Relaxed structures: P42/nmc HfO2(100) on P42/mnm MgF2(110)

3 cells of HfO2(100) on 3 of MgF2(110), with [011] along [1-10]; the film is strained by +4.5% and +2.3% in the plane and −2.7% along its normal. The learned potential PET-MAD placed the film on the substrate, for up to three pairs of terminations. DFT then relaxed up to 6 Å on each side of the interface, with the rest of the substrate held and the rest of the film rigid, and the same atoms of each slab alone.

The strained slab of P42/nmc HfO2(100) alone (33 Hf and 66 O atoms), relaxed in r2SCAN+rVV10:
99
Lattice="0 6.4861 0 -9.08 0 0 0 0 30.72" pbc="T T F"
O -0.263 1.807 6.644
O -5.31 2.024 6.618
O -3.29 3.969 6.643
O -8.337 4.185 6.619
O -6.317 6.131 6.644
O -2.284 6.349 6.617
Hf -7.279 1.471 6.9
Hf -1.226 3.633 6.9
Hf -4.252 5.795 6.9
Hf -1.229 0.522 8.168
Hf -4.255 2.684 8.169
Hf -7.282 4.846 8.169
O -8.176 0.283 8.357
O -3.98 0.499 8.442
O -2.123 2.444 8.357
O -7.008 2.661 8.442
O -5.149 4.607 8.357
O -0.955 4.823 8.442
O -1.918 0.102 10.086
O -4.945 2.264 10.086
O -7.972 4.426 10.086
Hf -7.197 1.692 10.24
O -0.183 2.085 10.244
Hf -1.144 3.854 10.24
O -3.21 4.247 10.243
Hf -4.17 6.016 10.24
O -6.237 6.409 10.243
O -8.212 0.518 11.879
O -3.649 0.525 11.88
Hf -1.215 0.811 11.881
O -6.676 2.687 11.88
O -2.159 2.68 11.879
Hf -4.242 2.973 11.881
O -5.185 4.842 11.879
O -0.623 4.849 11.88
Hf -7.269 5.135 11.881
Hf -7.277 1.812 13.615
O -4.832 2.091 13.614
O -0.279 2.103 13.613
Hf -1.224 3.974 13.615
O -7.859 4.253 13.614
O -3.305 4.265 13.613
Hf -4.251 6.136 13.615
O -6.332 6.427 13.613
O -1.805 6.415 13.614
O -8.212 0.518 15.346
O -3.649 0.525 15.347
Hf -1.215 0.811 15.347
O -6.676 2.687 15.347
O -2.159 2.68 15.346
Hf -4.242 2.973 15.347
O -5.185 4.842 15.346
O -0.623 4.849 15.347
Hf -7.269 5.135 15.347
Hf -7.277 1.812 17.081
O -4.832 2.091 17.081
O -0.279 2.103 17.08
Hf -1.224 3.974 17.081
O -7.859 4.253 17.081
O -3.305 4.265 17.08
Hf -4.251 6.136 17.081
O -6.332 6.427 17.08
O -1.805 6.415 17.081
O -8.212 0.518 18.813
O -3.649 0.525 18.814
Hf -1.215 0.811 18.814
O -6.676 2.687 18.814
O -2.159 2.68 18.813
Hf -4.242 2.973 18.814
O -5.185 4.842 18.813
O -0.623 4.849 18.814
Hf -7.269 5.135 18.814
Hf -7.242 1.718 20.439
O -0.21 2.121 20.417
Hf -1.188 3.88 20.439
O -3.237 4.283 20.417
Hf -4.215 6.042 20.439
O -6.263 6.445 20.417
O -1.866 0.036 20.606
O -4.892 2.198 20.606
O -7.919 4.36 20.606
O -3.866 0.372 22.305
O -6.892 2.534 22.305
O -0.839 4.696 22.305
O -8.359 0.259 22.381
O -2.306 2.421 22.381
O -5.333 4.583 22.381
Hf -1.46 0.433 22.617
Hf -4.487 2.595 22.617
Hf -7.513 4.757 22.617
Hf -7.519 1.429 23.821
Hf -1.466 3.591 23.821
Hf -4.493 5.753 23.821
O -5.334 1.563 24.107
O -0.574 1.651 24.115
O -8.361 3.725 24.107
O -3.601 3.813 24.115
O -2.308 5.887 24.107
O -6.628 5.975 24.115
